Relaxed structures from a DFT study of an O vacancy near the interface of amorphous HfO2 on amorphous In3GaZn2O8

They can include metastable forms and reference structures, such as a clean host or a free molecule. Learned potentials proposed many of the starting structures, and made any amorphous part.

A reaction's end (Ga10HHf40In30O159Zn20, charge +1), relaxed in HSE06:
260
Lattice="11 0 0 0 11 0 0 0 26.6804" pbc="T T T"
O 4.369 5.756 0.33
In 1.745 9.259 0.313
O 5.09 10.98 0.507
Ga 0.83 4.08 0.746
O 3.505 8.272 0.716
O 10.491 5.372 0.87
In 9.632 1.824 0.957
Zn 5.074 1.85 1.098
O 0.449 7.747 1.102
O 7.027 5.29 1.412
Zn 6.92 7.387 1.434
O 8.878 7.346 1.54
O 7.457 9.666 1.469
In 9.639 9.383 1.811
O 0.574 2.601 1.879
O 0.719 10.179 1.925
O 1.947 5.05 1.968
In 4.847 9.509 1.986
In 1.835 0.946 2.106
In 3.685 6.498 2.114
In 8.9 5.268 2.322
Zn 7.249 0.366 2.384
O 3.552 2.143 2.402
Ga 0.766 6.458 2.416
O 9.265 0.398 2.469
O 6.422 2.24 2.517
Zn 5.962 4.108 2.467
O 9.153 3.205 2.725
O 5.401 7.612 2.75
O 3.128 10.394 2.961
Zn 3.035 3.794 3.289
O 2.155 7.334 3.287
O 4.609 5.017 3.449
O 10.524 5.907 3.641
O 5.786 10.661 3.569
Zn 4.287 0.877 3.795
In 1.58 9.218 3.787
Zn 7.793 2.424 3.936
O 10.295 9.063 3.893
In 10.979 3.413 3.96
O 0.701 1.303 4.224
O 7.907 5.623 4.206
In 9.991 0.103 4.511
In 5.779 6.571 4.652
In 9.257 7.368 4.681
O 1.851 3.901 4.796
O 8.038 0.65 4.903
O 7.291 8.063 4.906
In 6.656 9.904 5.348
O 3.513 1.368 5.437
O 7.067 3.081 5.626
O 9.793 3.682 5.629
O 3.883 6.873 5.748
Ga 8.086 4.65 5.818
O 1.908 9.155 5.845
In 1.555 1.347 6.187
In 2.599 5.253 6.185
O 6.319 5.464 6.32
O 4.767 9.704 6.397
O 10.757 0.072 6.506
O 9.906 7.954 6.559
Ga 3.431 8.414 6.618
Ga 4.266 0.435 6.826
Zn 5.491 3.576 6.783
In 7.641 1.428 6.874
Zn 0.331 9.191 6.964
O 7.487 10.374 7.214
O 5.587 1.565 7.385
O 3.792 4.16 7.435
O 8.795 5.336 7.435
O 1.011 5.54 7.447
In 10.554 4.006 7.629
O 2.752 0.437 7.855
O 0.845 2.326 7.926
Ga 9.133 7.079 7.926
O 9.075 2.294 8.043
Zn 6.469 6.029 8.117
In 10.326 0.572 8.52
O 2.989 8.101 8.454
O 7.532 7.583 8.746
O 6.352 4.057 8.754
O 0.544 9.749 8.896
Zn 1.378 6.648 8.982
In 7.037 9.684 9.079
Zn 2.163 2.064 9.332
O 10.372 7.008 9.298
Zn 5.414 1.33 9.36
In 4.345 4.476 9.422
In 2.666 9.995 9.397
O 4.943 10.403 9.626
In 8.027 3.29 9.658
O 5.302 6.419 9.723
O 9.072 10.006 9.732
O 7.272 1.215 9.766
O 10.001 4.24 9.799
O 4.028 2.502 9.926
O 2.696 5.596 10.203
Ga 10.527 8.764 10.248
O 10.394 1.207 10.479
In 3.686 7.405 10.555
O 2.339 0.528 10.735
Ga 9.736 5.889 10.788
O 1.304 7.829 10.759
In 6.928 7.093 10.983
O 7.909 5.268 11.094
In 8.527 0.506 11.232
O 1.646 3.001 11.185
O 6.634 9.137 11.184
O 9.112 7.622 11.329
In 10.61 3.03 11.521
O 3.5 9.143 11.64
Ga 5.11 10.148 11.563
Zn 0.729 0.351 11.721
O 8.519 2.667 11.81
In 3.586 1.946 11.923
O 10.831 9.649 12.041
In 2.056 4.82 12.058
O 10.786 5.199 12.227
O 5.458 0.91 12.278
O 3.999 4.023 12.299
O 5.202 6.8 12.469
Zn 7.641 4.102 12.597
In 1.393 8.349 12.762
O 10.865 1.474 13.102
In 9.117 8.719 13.072
O 8.214 10.71 13.114
Ga 4.892 5.207 13.31
O 2.195 6.448 13.493
O 2.678 1.006 13.584
O 5.203 9.9 13.703
O 6.425 4.35 13.923
O 10.692 7.589 13.924
Zn 5.737 8.057 13.883
O 1.193 3.877 13.987
O 7.6 7.73 13.997
Hf 6.342 0.466 14.228
Hf 0.187 5.69 14.299
Zn 3.393 10.339 14.34
H 9.93 2.886 14.438
Zn 9.717 0.504 14.452
Hf 1.25 1.948 14.606
O 2.206 8.798 14.708
O 5.198 1.974 15.13
O 4.225 5.336 15.069
O 9.432 5.258 15.201
O 10.177 2.542 15.302
O 0.424 0.059 15.424
O 8.052 0.581 15.402
Zn 7.988 6.639 15.45
Hf 3.056 7.021 15.425
O 4.84 7.996 15.664
Hf 5.692 3.945 15.845
O 1.309 6.052 16.014
O 2.381 2.337 16.235
O 5.851 10.797 16.197
O 3.087 10.731 16.291
O 7.368 2.867 16.494
O 6.802 5.479 16.5
Hf 9.137 3.829 16.648
Hf 1.334 9.809 16.668
Hf 4.308 1.209 16.882
O 7.645 7.939 17.027
Hf 5.795 8.951 17.177
Hf 7.744 0.923 17.324
O 4.504 3.435 17.376
O 2.533 7.894 17.352
O 10.765 8.255 17.371
O 0.114 4.087 17.536
O 9.448 10.737 17.695
Hf 2.033 3.336 17.902
Hf 0.886 6.63 17.941
O 9.264 2.183 18.149
O 8.755 4.926 18.194
O 5.909 1.297 18.331
Hf 7.041 6.114 18.422
Hf 9.016 8.834 18.352
O 5.342 7.439 18.474
O 4.511 9.923 18.515
O 7.206 10.042 18.496
O 1.261 10.716 18.457
O 3.334 1.861 18.682
O 2.223 5.17 18.793
O 0.894 2.188 19.13
Hf 10.49 0.6 19.241
O 6.003 4.794 19.312
Hf 5.215 3.009 19.495
Hf 10.154 3.741 19.48
O 8.36 7.263 19.539
Hf 3.68 8.203 19.48
O 10.755 5.899 19.564
O 1.545 7.705 19.734
O 10.062 9.503 19.966
Hf 5.899 10.736 20.04
Hf 2.49 0.714 20.143
O 6.826 2.449 20.501
O 4.509 1.062 20.737
O 9.836 1.991 20.668
O 8.715 4.527 20.667
O 3.649 6.594 20.72
O 2.7 9.741 20.74
Hf 1.581 5.763 20.761
O 5.067 9.069 20.916
O 0.616 0.209 21.011
O 0.503 4.008 21.079
O 4.28 3.717 21.166
Hf 9.324 6.354 21.183
Hf 0.698 9.103 21.236
O 7.352 10.628 21.348
O 2.283 1.942 21.754
O 0.152 6.995 21.892
Hf 7.532 3.494 21.993
O 8.077 7.615 22.119
Hf 0.283 2.132 22.151
Hf 4.439 5.514 22.301
O 6.448 5.211 22.377
O 2.293 5.643 22.615
Hf 4.162 2.167 22.691
Hf 3.917 9.15 22.653
Hf 8.223 9.536 22.676
O 1.984 8.581 22.827
O 10.247 9.406 22.785
O 8.891 5.343 23.039
O 4.202 0.053 23.123
O 6.224 2.363 23.217
O 8.963 2.607 23.235
O 4.835 7.387 23.274
O 0.599 0.685 23.732
O 4.077 4.051 23.66
O 0.469 3.259 23.827
Hf 7.294 6.592 23.824
Hf 1.38 6.903 23.898
O 8.649 10.924 24.216
O 7.295 8.656 24.258
O 3.235 1.842 24.574
Hf 9.754 4.217 24.559
Hf 7.56 1.69 24.655
Hf 10.523 10.244 24.724
O 3.794 9.2 24.84
O 6.155 0.202 24.914
O 10.956 5.917 24.9
O 5.777 5.803 24.99
O 2.838 6.323 25.076
O 0.622 8.515 25.249
Hf 4.141 0.124 25.286
Hf 1.196 1.881 25.303
O 8.029 3.524 25.407
O 8.456 6.236 25.45
Hf 3.86 4.325 25.632
Hf 4.528 7.394 25.626
Hf 7.301 9.912 26.099
O 10.863 0.547 26.206
O 10.588 3.096 26.178
O 9.306 9.149 26.195
O 2.155 3.527 26.267
Zn 6.758 4.654 26.305
O 5.277 3.158 26.386
Hf 10.045 7.115 26.373
O 2.394 0.289 26.484
O 6.094 8.283 26.545
O 7.977 0.973 26.584
